Relaxed structures: Fm-3m CaF2(111) on I41/amd ScPO4(100)

6 cells of CaF2(111) on 2 of ScPO4(100), with [1-21] along [010]; the film is strained by +0.7% and −1.3% in the plane and +0.3% along its normal. The learned potential PET-MAD placed the film on the substrate, for up to three pairs of terminations. DFT then relaxed up to 6 Å on each side of the interface, with the rest of the substrate held and the rest of the film rigid, and the same atoms of each slab alone.

The interface (36 Ca, 72 F, 96 O, 24 P and 24 Sc atoms), relaxed in r2SCAN+rVV10:
252
Lattice="0 6.5622 0 -11.5947 0 0 0 0 50.4" pbc="T T F"
O -6.194 0 6.543
O -0.397 0 6.543
O -6.851 3.28 6.541
O -1.054 3.28 6.541
O -8.265 1.168 7.615
O -2.468 1.168 7.615
O -10.575 2.113 7.614
O -4.778 2.113 7.614
P -5.801 3.281 7.627
P -0.004 3.281 7.627
O -10.576 4.449 7.612
O -4.778 4.449 7.612
O -8.267 5.394 7.611
O -2.47 5.394 7.611
P -7.244 6.561 7.629
P -1.446 6.561 7.629
Sc -8.605 3.281 7.788
Sc -2.807 3.281 7.788
Sc -10.237 6.561 7.786
Sc -4.44 6.561 7.786
O -6.705 3.282 8.911
O -0.907 3.282 8.911
O -6.34 6.56 8.911
O -0.543 6.56 8.911
O -9.16 3.282 9.814
O -3.363 3.282 9.814
O -9.683 6.561 9.814
O -3.886 6.561 9.814
P -8.701 0 11
Sc -5.817 0.001 10.988
P -2.904 0 11
Sc -0.02 0.001 10.988
O -7.731 1.189 10.999
O -1.933 1.189 10.999
O -11.112 2.093 10.999
O -5.315 2.093 10.999
P -10.141 3.281 11.001
Sc -7.224 3.283 10.987
P -4.344 3.281 11.001
Sc -1.427 3.283 10.987
O -11.112 4.469 11.001
O -5.314 4.469 11.001
O -7.73 5.374 11.001
O -1.932 5.374 11.001
O -9.668 0 12.186
O -3.871 0 12.186
O -9.173 3.281 12.186
O -3.376 3.281 12.186
O -6.275 0 13.095
O -0.477 0 13.095
O -6.769 3.281 13.095
O -0.972 3.281 13.095
Sc -10.145 0 14.281
P -7.247 0 14.281
Sc -4.348 0 14.281
P -1.449 0 14.281
O -8.219 1.186 14.281
O -2.421 1.186 14.281
O -10.623 2.095 14.281
O -4.825 2.095 14.281
Sc -8.696 3.281 14.281
P -5.797 3.281 14.281
Sc -2.899 3.281 14.281
P 0 3.281 14.281
O -10.623 4.467 14.281
O -4.825 4.467 14.281
O -8.219 5.376 14.281
O -2.421 5.376 14.281
O -6.275 0 15.467
O -0.477 0 15.467
O -6.769 3.281 15.467
O -0.972 3.281 15.467
O -9.668 0 16.376
O -3.871 0 16.376
O -9.173 3.281 16.376
O -3.376 3.281 16.376
P -8.696 0 17.562
Sc -5.797 0 17.562
P -2.899 0 17.562
Sc 0 0 17.562
O -7.724 1.186 17.562
O -1.927 1.186 17.562
O -11.117 2.095 17.562
O -5.32 2.095 17.562
P -10.145 3.281 17.562
Sc -7.247 3.281 17.562
P -4.348 3.281 17.562
Sc -1.449 3.281 17.562
O -11.117 4.467 17.562
O -5.32 4.467 17.562
O -7.724 5.376 17.562
O -1.927 5.376 17.562
O -9.668 0 18.749
O -3.871 0 18.749
O -9.173 3.281 18.749
O -3.376 3.281 18.749
O -6.275 0 19.658
O -0.477 0 19.658
O -6.769 3.281 19.658
O -0.972 3.281 19.658
O -4.816 2.093 20.847
Sc -8.7 3.284 20.843
P -5.79 3.28 20.837
P 0.001 3.284 20.844
O -10.618 4.471 20.846
O -4.814 4.465 20.847
O -2.425 5.374 20.848
P -1.448 6.561 20.849
Sc -10.14 0.003 20.858
P -7.242 0.001 20.852
O -8.22 1.188 20.853
O -2.426 1.186 20.851
O -10.617 2.097 20.85
Sc -2.899 3.28 20.856
O -8.223 5.378 20.854
Sc -4.341 6.56 20.86
O -6.778 3.279 22.01
O -0.984 3.287 22.024
O -6.262 6.561 22.035
O -0.474 6.561 22.036
O -9.651 0.02 22.963
O -9.183 3.301 22.954
O -3.366 3.268 22.977
O -3.851 6.545 22.962
Sc -7.281 3.278 24.045
Sc -11.545 0.015 24.136
O -7.683 1.188 24.147
O -11.141 2.098 24.081
O -5.341 2.082 24.114
P -10.174 3.293 24.139
Sc -1.482 3.279 24.099
O -11.15 4.483 24.116
O -5.326 4.475 24.082
O -7.713 5.37 24.136
Sc -5.77 6.55 24.15
P -8.677 0.01 24.16
O -1.929 1.194 24.167
P -4.368 3.274 24.16
O -1.908 5.372 24.2
P -2.893 6.557 24.169
O -9.579 0.003 25.385
O -3.84 0.016 25.37
O -9.292 3.26 25.381
O -3.489 3.286 25.406
F -6.803 3.398 25.956
F -0.386 0.14 26.095
F -0.945 3.162 26.08
F -6.316 6.4 26.2
Ca -8.28 4.92 27.21
Ca -2.583 1.82 27.256
Ca -10.224 1.903 27.294
Ca -0.873 4.979 27.433
Ca -4.441 5.352 27.385
Ca -6.642 1.838 27.524
F -8.461 0.48 27.901
F -10.449 4.293 27.851
F -2.501 6.312 27.863
F -4.645 1.073 28.001
F -8.427 2.93 28.111
F -2.795 3.867 28.069
F -0.592 1.595 28.224
F -6.18 4.192 28.164
F -8.372 5.174 29.642
F -0.658 5.199 29.636
F -6.48 1.847 29.749
F -10.242 1.872 29.701
F -4.481 5.294 29.693
F -2.657 1.907 29.759
Ca -0.682 0.864 30.441
Ca -10.27 4.077 30.418
Ca -8.411 0.787 30.48
Ca -4.502 0.844 30.501
Ca -6.472 4.105 30.468
Ca -2.614 4.105 30.477
F -0.64 3.041 31.221
F -4.55 3.053 31.248
F -10.333 6.261 31.229
F -8.379 3.012 31.27
F -6.462 6.273 31.259
F -2.564 6.284 31.273
F -8.387 0.803 32.806
F -4.522 0.803 32.806
F -0.657 0.803 32.806
F -10.32 4.084 32.806
F -6.455 4.084 32.806
F -2.59 4.084 32.806
Ca -8.387 2.998 33.596
Ca -4.522 2.998 33.596
Ca -0.657 2.998 33.596
Ca -10.32 6.279 33.596
Ca -6.455 6.279 33.596
Ca -2.59 6.279 33.596
F -10.32 1.912 34.385
F -6.455 1.912 34.385
F -2.59 1.912 34.385
F -8.387 5.193 34.385
F -4.522 5.193 34.385
F -0.657 5.193 34.385
F -8.387 2.99 35.95
F -4.522 2.99 35.95
F -0.657 2.99 35.95
F -10.32 6.271 35.95
F -6.455 6.271 35.95
F -2.59 6.271 35.95
Ca -10.32 1.904 36.739
Ca -6.455 1.904 36.739
Ca -2.59 1.904 36.739
Ca -8.387 5.185 36.739
Ca -4.522 5.185 36.739
Ca -0.657 5.185 36.739
F -8.387 0.818 37.529
F -4.522 0.818 37.529
F -0.657 0.818 37.529
F -10.32 4.099 37.529
F -6.455 4.099 37.529
F -2.59 4.099 37.529
F -10.319 1.881 39.098
F -6.454 1.881 39.098
F -2.59 1.881 39.098
F -8.387 5.162 39.098
F -4.522 5.162 39.098
F -0.657 5.162 39.098
Ca -8.39 0.793 39.892
Ca -4.525 0.793 39.892
Ca -0.66 0.793 39.892
Ca -10.322 4.074 39.892
Ca -6.458 4.074 39.892
Ca -2.593 4.074 39.892
F -8.386 2.986 40.681
F -4.521 2.986 40.681
F -0.656 2.986 40.681
F -10.319 6.267 40.681
F -6.454 6.267 40.681
F -2.589 6.267 40.681
F -8.382 0.775 42.223
F -4.517 0.775 42.223
F -0.652 0.775 42.223
F -10.315 4.056 42.223
F -6.45 4.056 42.223
F -2.585 4.056 42.223
Ca -8.384 2.966 43.019
Ca -4.519 2.966 43.019
Ca -0.654 2.966 43.019
Ca -10.317 6.248 43.019
Ca -6.452 6.248 43.019
Ca -2.587 6.248 43.019
F -10.314 1.875 43.833
F -6.449 1.875 43.833
F -2.585 1.875 43.833
F -8.382 5.156 43.833
F -4.517 5.156 43.833
F -0.652 5.156 43.833

The strained slab of Fm-3m CaF2(111) alone (36 Ca and 72 F atoms), relaxed in r2SCAN+rVV10:
108
Lattice="0 6.5622 0 -11.5947 0 0 0 0 30.72" pbc="T T F"
F -8.385 3.03 6.716
F -4.52 3.03 6.718
F -0.656 3.03 6.718
F -10.318 6.311 6.718
F -6.453 6.311 6.718
F -2.588 6.311 6.717
Ca -10.317 1.934 7.519
Ca -6.453 1.934 7.519
Ca -2.588 1.935 7.519
Ca -8.386 5.215 7.519
Ca -4.52 5.216 7.519
Ca -0.656 5.216 7.519
F -8.386 0.846 8.313
F -4.521 0.847 8.313
F -0.655 0.847 8.313
F -10.319 4.128 8.313
F -6.452 4.128 8.313
F -2.588 4.128 8.313
F -10.319 1.917 9.854
F -6.453 1.917 9.854
F -2.588 1.917 9.854
F -8.386 5.198 9.854
F -4.521 5.198 9.854
F -0.656 5.198 9.854
Ca -8.386 0.827 10.647
Ca -4.521 0.827 10.647
Ca -0.657 0.827 10.647
Ca -10.319 4.108 10.647
Ca -6.454 4.108 10.647
Ca -2.589 4.108 10.647
F -8.386 3.019 11.435
F -4.522 3.019 11.435
F -0.657 3.019 11.435
F -10.319 6.3 11.435
F -6.454 6.3 11.435
F -2.589 6.3 11.435
F -8.387 0.806 12.998
F -4.522 0.806 12.998
F -0.657 0.806 12.998
F -10.319 4.087 12.998
F -6.454 4.087 12.998
F -2.589 4.087 12.998
Ca -8.387 3.001 13.788
Ca -4.522 3.001 13.788
Ca -0.657 3.001 13.788
Ca -10.319 6.282 13.788
Ca -6.454 6.282 13.788
Ca -2.59 6.282 13.788
F -10.319 1.915 14.578
F -6.454 1.915 14.578
F -2.59 1.915 14.578
F -8.387 5.196 14.578
F -4.522 5.196 14.578
F -0.657 5.196 14.578
F -8.387 2.994 16.142
F -4.522 2.994 16.142
F -0.657 2.994 16.142
F -10.319 6.275 16.142
F -6.454 6.275 16.142
F -2.589 6.275 16.142
Ca -10.319 1.908 16.932
Ca -6.454 1.908 16.932
Ca -2.59 1.908 16.932
Ca -8.387 5.189 16.932
Ca -4.522 5.189 16.932
Ca -0.657 5.189 16.932
F -8.387 0.821 17.721
F -4.522 0.821 17.721
F -0.657 0.821 17.721
F -10.319 4.103 17.721
F -6.454 4.103 17.721
F -2.59 4.103 17.721
F -10.319 1.884 19.29
F -6.454 1.884 19.29
F -2.589 1.884 19.29
F -8.386 5.165 19.29
F -4.522 5.165 19.29
F -0.657 5.165 19.29
Ca -8.39 0.797 20.085
Ca -4.525 0.797 20.085
Ca -0.66 0.797 20.085
Ca -10.322 4.078 20.085
Ca -6.457 4.078 20.085
Ca -2.592 4.078 20.085
F -8.386 2.99 20.874
F -4.521 2.99 20.874
F -0.656 2.99 20.874
F -10.318 6.271 20.874
F -6.453 6.271 20.874
F -2.588 6.271 20.874
F -8.382 0.779 22.415
F -4.517 0.779 22.415
F -0.652 0.779 22.415
F -10.314 4.06 22.415
F -6.449 4.06 22.415
F -2.584 4.06 22.415
Ca -8.384 2.97 23.211
Ca -4.519 2.97 23.211
Ca -0.654 2.97 23.211
Ca -10.316 6.251 23.211
Ca -6.452 6.251 23.211
Ca -2.587 6.251 23.211
F -10.314 1.878 24.026
F -6.449 1.878 24.026
F -2.584 1.878 24.026
F -8.382 5.159 24.026
F -4.517 5.159 24.026
F -0.652 5.159 24.026
